Relaxed surfaces of PbMoO4 (I41/a)

Miller indices refer to the conventional cell with roughly a = 5.5 Å, c = 12.2 Å. A slab's termination, or an adsorbate's site, needn't be the most stable one. Unless it was free, the lattice is the bulk crystal's, which may come from another functional.

A (001) slab with H added as an adsorbate (1 H, 4 Mo, 16 O and 4 Pb atoms, net moment 1 μB), relaxed in RPBE with the first 16 atoms held:
25
Lattice="5.5795 0 0 0 5.5795 0 0 0 26.0195" pbc="T T F"
O 1.594 0.615 6.071
O 3.985 2.175 6.071
Mo 2.79 1.395 7.081
Pb 0 4.185 7.165
O 3.623 0.056 8.037
O 1.957 2.734 8.037
O 0.775 0.035 9.084
O 4.804 2.755 9.084
Mo 0 1.395 10.029
Pb 2.79 4.185 9.992
O 4.319 0.698 11.043
O 1.26 2.091 11.043
O 4.319 3.488 12.477
O 1.26 4.881 12.477
Pb 2.79 1.395 13.527
Mo 0 4.185 13.491
O 4.788 5.564 14.353
O 0.862 2.961 14.6
O 3.608 2.728 15.384
O 1.886 5.531 15.52
Mo 2.419 3.949 16.237
Pb 5.374 1.441 16.408
O 1.386 3.046 17.379
O 3.794 4.6 17.499
H 3.428 4.786 18.382

A (001) slab with H added as an adsorbate (1 H, 4 Mo, 16 O and 4 Pb atoms, net moment 1 μB), relaxed in RPBE with the first 16 atoms held:
25
Lattice="5.5795 0 0 0 5.5795 0 0 0 26.0195" pbc="T T F"
O 1.594 0.615 6.071
O 3.985 2.175 6.071
Mo 2.79 1.395 7.081
Pb 0 4.185 7.165
O 3.623 0.056 8.037
O 1.957 2.734 8.037
O 0.775 0.035 9.084
O 4.804 2.755 9.084
Mo 0 1.395 10.029
Pb 2.79 4.185 9.992
O 4.319 0.698 11.043
O 1.26 2.091 11.043
O 4.319 3.488 12.477
O 1.26 4.881 12.477
Pb 2.79 1.395 13.527
Mo 0 4.185 13.491
O 0.813 2.879 14.492
O 4.796 5.46 14.486
O 3.663 2.863 15.75
O 2.172 0.457 15.784
H 3.157 2.114 16.143
Mo 3.023 4.587 16.621
Pb 0.38 1.875 16.709
O 1.719 3.621 17.463
O 4.26 5.042 17.731

A (001) slab (4 Mo, 16 O and 4 Pb atoms), relaxed in RPBE with the first 16 atoms held:
24
Lattice="5.5795 0 0 0 5.5795 0 0 0 26.0195" pbc="T T F"
O 1.594 0.615 6.071
O 3.985 2.175 6.071
Mo 2.79 1.395 7.081
Pb 0 4.185 7.165
O 3.623 0.056 8.037
O 1.957 2.734 8.037
O 0.775 0.035 9.084
O 4.804 2.755 9.084
Mo 0 1.395 10.029
Pb 2.79 4.185 9.992
O 4.319 0.698 11.043
O 1.26 2.091 11.043
O 4.319 3.488 12.477
O 1.26 4.881 12.477
Pb 2.79 1.395 13.527
Mo 0 4.185 13.491
O 0.774 2.825 14.44
O 4.8 5.543 14.431
O 3.618 2.842 15.487
O 1.95 5.519 15.476
Pb 0 1.407 16.354
Mo 2.771 4.177 16.439
O 1.564 3.392 17.436
O 3.952 4.955 17.461

A (123) slab (10 Mo, 40 O and 10 Pb atoms), relaxed in r2SCAN:
60
Lattice="7.1608 0 0 -2.0776 12.0189 0 0 0 26.5912" pbc="T T F"
O 2.101 3.716 7.55
O 5.252 3.5 8.474
Pb 5.814 5.841 8.544
O 0.267 1.821 9.096
Mo 2.242 4.287 9.133
O 3.425 5.611 9.103
O -0.096 8.071 9.248
O 4.78 0.83 9.65
Mo 5.834 2.291 9.612
O 0.603 4.926 9.629
Pb 2.327 0.644 9.989
O 2.763 2.917 10.235
O 3.148 8.054 10.317
Pb 3.652 10.524 10.449
O 1.292 10.185 10.629
O 5.395 6.236 10.833
Mo 0.178 8.778 10.805
O 5.861 3.074 11.225
Mo 3.752 6.794 11.368
O -1.383 9.444 11.361
O 0.12 0.537 11.604
O 2.679 5.396 11.724
O 0.714 7.532 11.959
Pb 0.138 5.088 12.073
O 3.076 0.597 12.274
Pb 3.719 3.2 12.648
O 3.267 10.883 12.753
O 3.922 7.61 12.924
O 1.211 2.723 13.054
Mo 0.189 1.299 13.184
Mo 1.667 11.4 13.407
O 0.645 9.976 13.537
O 5.095 5.089 13.667
O 5.75 1.816 13.838
Pb 5.298 9.499 13.943
O 0.858 0.083 14.317
Pb 1.718 7.611 14.518
O 1.142 5.167 14.632
O -0.823 7.303 14.867
O 3.814 0.143 14.987
O 3.239 3.255 15.23
Mo 5.265 5.905 15.223
O 3.156 9.625 15.366
Mo 1.678 3.921 15.786
O 3.622 6.463 15.758
O 0.564 2.514 15.963
Pb 5.365 2.175 16.142
O 5.869 4.645 16.274
O -0.907 9.782 16.356
Pb 1.606 0.036 16.602
O 4.237 11.869 16.942
O 1.253 7.773 16.963
Mo 3.183 10.408 16.979
O 1.952 4.628 17.344
O 5.592 7.088 17.488
Mo -0.386 8.412 17.458
O 1.589 10.878 17.495
Pb 3.203 6.858 18.047
O 3.765 9.199 18.117
O -0.245 8.983 19.041
